Relaxed structures: F-43m SiGe(110) on Fd-3m Si(100)

2 cells of SiGe(110) on 3 of Si(100), with [1-10] along [011]; the film is strained by +4.2% and −1.8% in the plane and −1.1% along its normal. The learned potential PET-MAD placed the film on the substrate, for up to three pairs of terminations. DFT then relaxed up to 6 Å on each side of the interface, with the rest of the substrate held and the rest of the film rigid, and the same atoms of each slab alone.

The interface (Ge24H10Si75), relaxed in r2SCAN+rVV10:
109
Lattice="3.8403 0 0 0 11.5209 0 0 0 60.48" pbc="T T F"
H 1.923 1.66 6.669
H 1.923 5.5 6.669
H 1.923 9.34 6.669
H 1.915 3.691 7.819
H 1.915 7.531 7.819
H 1.915 11.371 7.819
Si 1.92 2.223 8.043
Si 1.92 6.063 8.043
Si 1.92 9.904 8.043
Si 3.839 1.896 9.334
Si 3.839 5.736 9.334
Si 3.839 9.576 9.334
Si 0 3.818 10.69
Si 0 7.658 10.69
Si 0 11.498 10.69
Si 1.92 0.002 12.046
Si 1.92 3.842 12.046
Si 1.92 7.683 12.046
Si 1.92 1.92 13.401
Si 1.92 5.76 13.401
Si 1.92 9.601 13.401
Si 0 1.92 14.759
Si 0 5.76 14.759
Si 0 9.601 14.759
Si 0 0 16.116
Si 0 3.84 16.116
Si 0 7.681 16.116
Si 1.92 0 17.474
Si 1.92 3.84 17.474
Si 1.92 7.681 17.474
Si 1.92 1.92 18.832
Si 1.92 5.76 18.832
Si 1.92 9.601 18.832
Si 0 1.92 20.19
Si 0 5.76 20.19
Si 0 9.601 20.19
Si 0 0 21.547
Si 0 3.84 21.547
Si 0 7.681 21.547
Si 1.92 0 22.905
Si 1.92 3.84 22.905
Si 1.92 7.681 22.905
Si 1.92 1.92 24.263
Si 1.92 5.76 24.263
Si 1.92 9.601 24.263
Si 0.02 1.91 25.608
Si 3.819 5.767 25.606
Si 0 9.593 25.664
Si 3.834 3.84 26.924
Si 0.14 0.027 27.009
Si 3.705 7.641 27.017
Si 1.913 3.84 28.257
Si 2.091 0.064 28.392
Si 1.755 7.605 28.401
Si 1.866 9.605 29.597
Si 1.84 2.015 29.729
Si 1.995 5.653 29.757
Si 0.114 5.061 31.028
Ge 3.721 2.617 31.056
Ge 2.967 8.782 31.593
Si 0.985 10.165 31.665
Si 3.188 1.671 33.24
Ge 0.656 5.902 33.261
Ge 1.232 0.265 33.353
Si 2.614 7.308 33.379
Ge 2.897 3.067 35.184
Si 0.949 4.489 35.185
Ge 2.864 8.828 35.218
Si 0.986 10.269 35.211
Ge 0.964 0.179 37.133
Si 2.886 1.624 37.133
Ge 0.964 5.94 37.133
Si 2.886 7.384 37.133
Ge 2.885 3.059 39.067
Si 0.966 4.504 39.067
Ge 2.885 8.82 39.067
Si 0.966 10.264 39.067
Ge 0.964 0.179 41.002
Si 2.886 1.624 41.002
Ge 0.964 5.94 41.002
Si 2.886 7.384 41.002
Ge 2.885 3.059 42.936
Si 0.966 4.504 42.936
Ge 2.885 8.82 42.936
Si 0.966 10.264 42.936
Ge 0.964 0.179 44.871
Si 2.886 1.624 44.871
Ge 0.964 5.94 44.871
Si 2.886 7.384 44.871
Ge 2.885 3.059 46.805
Si 0.966 4.504 46.806
Ge 2.885 8.82 46.805
Si 0.966 10.264 46.806
Ge 0.969 0.18 48.736
Si 2.889 1.626 48.74
Ge 0.969 5.94 48.736
Si 2.889 7.386 48.74
Ge 2.892 3.065 50.668
Si 0.972 4.5 50.668
Ge 2.892 8.826 50.668
Si 0.972 10.26 50.668
Ge 0.973 0.214 52.541
Ge 0.973 5.975 52.541
Si 2.893 1.604 52.559
Si 2.893 7.365 52.559
H 2.894 2.421 53.81
H 0.973 5.138 53.831
H 2.894 8.181 53.81
H 0.973 10.898 53.831

The strained slab of F-43m SiGe(110) alone (Ge24H4Si24), relaxed in r2SCAN+rVV10:
52
Lattice="3.8403 0 0 0 11.5209 0 0 0 35.84" pbc="T T F"
Ge 2.872 2.917 6.586
Ge 2.872 8.677 6.585
Si 0.952 4.097 7.343
Si 0.952 9.857 7.343
Ge 0.953 0.241 8.72
Si 2.873 1.661 8.683
Ge 0.953 6.002 8.721
Si 2.873 7.422 8.683
Ge 2.872 3.042 10.655
Si 0.952 4.489 10.656
Ge 2.872 8.803 10.655
Si 0.952 10.25 10.656
Ge 0.951 0.172 12.601
Si 2.872 1.616 12.601
Ge 0.951 5.932 12.601
Si 2.872 7.377 12.601
Ge 2.871 3.052 14.535
Si 0.952 4.496 14.536
Ge 2.871 8.812 14.535
Si 0.952 10.257 14.536
Ge 0.951 0.172 16.47
Si 2.872 1.616 16.47
Ge 0.951 5.932 16.47
Si 2.872 7.377 16.47
Ge 2.871 3.052 18.404
Si 0.952 4.496 18.405
Ge 2.871 8.812 18.404
Si 0.952 10.257 18.405
Ge 0.951 0.172 20.339
Si 2.872 1.616 20.339
Ge 0.951 5.932 20.339
Si 2.872 7.377 20.339
Ge 2.871 3.052 22.273
Si 0.952 4.496 22.274
Ge 2.871 8.812 22.273
Si 0.952 10.257 22.274
Ge 0.956 0.172 24.204
Si 2.875 1.618 24.208
Ge 0.956 5.933 24.204
Si 2.875 7.379 24.208
Ge 2.879 3.057 26.136
Si 0.959 4.492 26.136
Ge 2.879 8.818 26.136
Si 0.959 10.252 26.136
Ge 0.959 0.207 28.009
Si 2.88 1.596 28.027
Ge 0.959 5.967 28.009
Si 2.88 7.357 28.027
H 2.881 2.413 29.278
H 0.96 5.13 29.299
H 2.881 8.173 29.278
H 0.96 10.891 29.299
